Relaxed surfaces of RuSb2O6 (P42/mnm)

Miller indices refer to the conventional cell with roughly a = 4.7 Å, c = 9.3 Å. A slab's termination, or an adsorbate's site, needn't be the most stable one. Unless it was free, the lattice is the bulk crystal's, which may come from another functional.

A (211) slab (60 O, 10 Ru and 20 Sb atoms, net moment 16 μB), relaxed in r2SCAN:
90
Lattice="10.5092 0 0 -4.2037 9.7225 0 0 0 25.7367" pbc="T T F"
O 1.717 1.336 7.14
O 5.888 6.937 7.506
Sb 5.316 8.795 7.958
O 5.818 4.021 8.132
Sb 2.241 4.177 8.136
O 3.49 5.593 8.25
O 5.662 0.894 8.65
Ru 2.057 0.973 8.759
O -3.428 9.106 8.831
O 3.351 2.645 8.853
Ru 5.302 5.744 8.893
O 9.04 0.979 9.161
Sb -2.092 7.506 9.269
Sb 5.325 2.662 9.44
O 1.319 7.542 9.375
O 4.775 7.655 9.628
O -0.929 9.348 9.592
O 7.046 5.961 9.749
Sb 8.467 4.427 9.93
O 1.377 4.385 10.005
Sb 1.022 9.338 10.071
O 7.142 2.778 10.283
O 4.812 4.419 10.416
O -0.898 6.153 10.472
O 1.454 1.348 10.699
Ru 8.44 1.337 10.79
O 2.964 9.455 10.814
Ru 0.997 6.296 10.862
O 4.845 1.41 11.024
O -0.876 2.977 11.051
O -2.728 8.012 11.305
Sb 1.029 3.138 11.537
O 3.004 6.377 11.476
Sb 4.194 8.002 11.466
O 5.416 9.602 11.627
O 0.655 8.117 11.719
O 7.768 4.835 12.02
O 2.964 3.303 12.124
Sb 1.057 0.002 12.205
Sb 4.201 4.909 12.2
O 5.415 6.553 12.248
O 0.694 4.918 12.418
O 7.705 1.808 12.726
O 2.999 0.156 12.788
Ru 4.204 1.818 12.868
O 5.408 3.479 12.948
Ru 7.356 6.679 12.868
O 0.703 1.827 13.011
O 3.509 8.439 13.318
Sb 7.35 3.633 13.531
O -1.212 6.805 13.489
Sb 0.003 8.449 13.537
O 5.443 0.332 13.612
O -3.565 8.523 13.716
O 3.549 5.241 14.018
O -1.212 3.755 14.11
Sb 7.379 0.497 14.199
Sb 0.01 5.356 14.271
O 1.2 6.98 14.26
O 6.932 5.346 14.432
O 9.283 0.658 14.686
O 3.563 2.225 14.713
Ru -0.032 2.298 14.947
O 1.239 3.902 14.923
Ru 3.207 7.062 14.874
O 6.954 2.287 15.038
O 5.101 7.205 15.264
O -0.608 8.938 15.321
O 1.265 0.857 15.454
Sb 3.182 4.02 15.665
O 2.827 8.972 15.732
Sb 6.246 8.931 15.807
O -2.842 7.397 15.988
O 5.133 4.01 16.144
O -0.571 5.703 16.109
Sb 3.083 0.973 16.297
O 2.884 5.816 16.362
Sb 6.295 5.852 16.467
O -0.632 2.656 16.576
Ru -1.098 7.613 16.843
O 5.057 0.99 16.883
O 7.632 4.251 16.905
Ru 6.351 2.662 16.977
O 2.745 2.741 17.086
O 0.714 7.765 17.487
Sb 1.963 9.18 17.601
O -1.614 9.336 17.605
Sb -1.112 4.563 17.779
O -1.684 6.421 18.231
O 6.69 2.299 18.596

A (211) slab (60 O, 10 Ru and 20 Sb atoms, net moment 12.2 μB), relaxed in r2SCAN:
90
Lattice="10.5092 0 0 -4.2037 9.7225 0 0 0 24.3339" pbc="T T F"
O 4.551 6.23 6.645
O 0.855 2.275 7.218
O 5.863 3.89 7.336
Sb 0.732 4.192 7.319
Sb 5.251 9.119 7.455
O -1.191 4.239 7.716
O 5.778 0.804 7.983
O 3.467 2.46 7.955
Ru 5.313 5.662 8.049
O -3.349 9.196 8.044
Ru 2.12 1.155 8.149
O 8.993 0.986 8.407
Sb 5.31 2.603 8.637
Sb -1.991 7.638 8.6
O 1.285 7.511 8.7
O 7.134 5.832 8.843
O 4.914 7.666 8.896
O -0.893 9.368 9.019
O 1.333 4.395 9.284
Sb 8.422 4.458 9.419
Sb 1.055 9.318 9.421
O 7.215 2.841 9.476
O 4.814 4.434 9.626
O -0.943 6.091 9.807
O 1.432 1.373 9.969
O 2.994 9.418 10.1
Ru 8.413 1.367 10.169
Ru 0.984 6.271 10.191
O 4.939 1.412 10.346
O -0.904 3.039 10.3
O -2.754 7.979 10.56
O 3.014 6.376 10.7
Sb 4.226 7.991 10.723
Sb 1.022 3.17 10.833
O 5.427 9.599 10.923
O 0.682 8.1 11.075
Sb 1.081 0.002 11.443
O 2.975 3.29 11.36
O 7.713 4.829 11.356
Sb 4.202 4.901 11.441
O 5.421 6.542 11.519
O 0.7 4.927 11.746
O 3 0.154 12.098
O 7.73 1.811 12.051
Ru 4.204 1.818 12.167
O 5.407 3.481 12.236
Ru 7.356 6.679 12.167
O 0.677 1.824 12.283
O 3.504 8.431 12.588
O -1.217 6.816 12.814
Sb 7.326 3.633 12.891
Sb 0.002 8.457 12.893
O 5.432 0.345 12.974
O -3.509 8.529 12.978
O 3.521 5.258 13.258
O -1.223 3.758 13.411
Sb 7.386 0.465 13.501
Sb -0.022 5.366 13.611
O 1.189 6.981 13.633
O 6.958 5.379 13.774
O 9.311 0.596 14.034
O 3.468 2.223 13.988
Ru 3.22 7.087 14.143
Ru -0.006 2.268 14.165
O 1.21 3.94 14.234
O 6.975 2.262 14.365
O 5.147 7.266 14.527
O -0.61 8.924 14.707
O 1.193 0.794 14.858
Sb 3.149 4.04 14.913
Sb 6.291 8.899 14.915
O 2.87 8.962 15.05
O 5.096 3.989 15.314
O -0.71 5.692 15.438
O -2.93 7.525 15.491
O 2.918 5.846 15.634
Sb 3.097 1.032 15.697
Sb 6.195 5.719 15.734
O -0.586 2.65 15.927
Ru 6.287 2.48 16.185
O 7.553 4.161 16.29
Ru -1.11 7.696 16.285
O 4.94 1.175 16.379
O 2.629 2.832 16.351
O 5.395 9.119 16.618
Sb -1.047 4.239 16.878
Sb 3.472 9.165 17.015
O -1.659 9.468 16.998
O 7.552 1.36 17.116
O -0.347 7.128 17.689

A (110) slab (48 O, 8 Ru and 16 Sb atoms, net moment 9.1 μB), relaxed in r2SCAN:
72
Lattice="6.6466 0 0 0 9.4926 0 0 0 26.9883" pbc="T T F"
O 0 0 7.309
O 0 3.201 7.42
O 0 6.291 7.42
Sb 3.323 3.174 8.272
Sb 3.323 6.319 8.272
Sb 0 1.566 8.5
Sb 0 7.927 8.5
O 2.003 1.531 8.628
O 4.644 1.531 8.628
O 2.003 7.962 8.628
O 4.644 7.962 8.628
Ru 3.323 0 8.666
Ru 0 4.746 8.651
O 1.95 4.746 8.784
O 4.697 4.746 8.784
O 0 0 9.895
O 0 3.097 9.912
O 0 6.395 9.912
O 3.323 3.126 10.495
O 3.323 6.366 10.495
O 3.323 0 10.57
Sb 3.323 1.634 11.799
Ru 3.323 4.746 11.784
Sb 3.323 7.859 11.799
Ru 0 0 11.883
O 1.288 1.613 11.915
O 5.358 1.613 11.915
Sb 0 3.165 11.86
O 1.274 4.746 11.894
O 5.373 4.746 11.894
Sb 0 6.328 11.86
O 1.288 7.879 11.915
O 5.358 7.879 11.915
O 3.323 0 13.059
O 3.323 3.158 13.106
O 3.323 6.335 13.106
O 0 0 13.93
O 0 3.158 13.882
O 0 6.335 13.882
Ru 3.323 0 15.106
O 2.035 1.613 15.073
O 4.612 1.613 15.073
Sb 3.323 3.165 15.129
O 2.049 4.746 15.094
O 4.597 4.746 15.094
Sb 3.323 6.328 15.129
O 2.035 7.879 15.073
O 4.612 7.879 15.073
Sb 0 1.634 15.189
Ru 0 4.746 15.204
Sb 0 7.859 15.189
O 0 0 16.418
O 0 3.126 16.494
O 0 6.366 16.494
O 3.323 0 17.093
O 3.323 3.097 17.076
O 3.323 6.395 17.076
O 1.374 4.746 18.204
O 5.273 4.746 18.204
Ru 0 0 18.322
Ru 3.323 4.746 18.337
O 1.321 1.531 18.36
O 5.326 1.531 18.36
O 1.321 7.962 18.36
O 5.326 7.962 18.36
Sb 3.323 1.566 18.488
Sb 3.323 7.927 18.488
Sb 0 3.174 18.716
Sb 0 6.319 18.716
O 3.323 3.201 19.568
O 3.323 6.291 19.568
O 3.323 0 19.679

A (101) slab (36 O, 6 Ru and 12 Sb atoms, net moment 8.4 μB), relaxed in r2SCAN:
54
Lattice="4.6999 0 0 0 10.5924 0 0 0 25.93" pbc="T T F"
Sb 2.195 0.349 7.243
Sb 0.155 5.645 7.243
O 1.453 2.21 7.44
O 0.897 7.506 7.44
O 3.692 3.935 7.673
O 3.357 9.231 7.673
Ru 2.44 3.193 8.73
O 1.421 4.987 8.713
Ru 4.61 8.489 8.73
O 0.928 10.283 8.713
O 3.293 1.336 8.82
O 3.756 6.632 8.82
Sb 4.679 0.759 10.13
O 0.933 2.542 10.108
Sb 2.371 6.055 10.13
O 1.417 7.838 10.108
O 3.271 4.263 10.366
O 3.779 9.559 10.366
O 1.409 0.081 11.431
O 0.941 5.378 11.431
Sb 0.027 3.587 11.565
Sb 2.323 8.884 11.565
O 3.805 1.777 11.661
O 3.245 7.073 11.661
O 1.464 2.994 12.849
O 0.886 8.29 12.849
Ru 2.35 1.125 12.965
Ru 0 6.422 12.965
O 3.814 4.553 13.081
O 3.236 9.849 13.081
O 0.895 0.474 14.268
O 1.455 5.77 14.268
Sb 2.376 3.96 14.365
Sb 4.673 9.256 14.365
O 3.291 2.17 14.499
O 3.759 7.466 14.499
O 0.921 3.284 15.564
O 1.429 8.58 15.564
Sb 0.021 1.492 15.8
O 3.283 5.005 15.822
Sb 2.329 6.788 15.8
O 3.767 10.302 15.822
O 1.406 0.915 17.11
O 0.944 6.211 17.11
O 3.771 2.56 17.217
Ru 0.09 4.354 17.2
O 3.278 7.856 17.217
Ru 2.26 9.651 17.2
O 1.342 3.613 18.257
O 1.007 8.909 18.257
O 3.247 0.041 18.49
O 3.803 5.337 18.49
Sb 2.505 1.902 18.687
Sb 4.544 7.198 18.687

A (001) slab (24 O, 4 Ru and 8 Sb atoms, net moment 4.4 μB), relaxed in r2SCAN:
36
Lattice="4.6999 0 0 0 4.6999 0 0 0 31.9034" pbc="T T F"
Sb 0 0 7.216
O 1.421 1.421 7.508
O 3.279 3.279 7.508
Ru 2.35 2.35 8.8
O 3.793 0.907 8.882
O 0.907 3.793 8.882
Sb 0 0 10.413
O 1.422 1.422 10.497
O 3.277 3.277 10.497
O 3.777 0.922 11.954
Sb 2.35 2.35 12.003
O 0.922 3.777 11.954
Ru 0 0 13.577
O 1.457 1.457 13.574
O 3.243 3.243 13.574
O 3.781 0.919 15.196
Sb 2.35 2.35 15.161
O 0.919 3.781 15.196
Sb 0 0 16.743
O 1.431 1.431 16.707
O 3.269 3.269 16.707
O 3.807 0.893 18.33
Ru 2.35 2.35 18.327
O 0.893 3.807 18.33
Sb 0 0 19.9
O 1.428 1.428 19.95
O 3.272 3.272 19.95
O 3.772 0.927 21.406
O 0.927 3.772 21.406
Sb 2.35 2.35 21.49
O 1.443 1.443 23.022
O 3.257 3.257 23.022
Ru 0 0 23.104
O 3.771 0.929 24.396
O 0.929 3.771 24.396
Sb 2.35 2.35 24.688
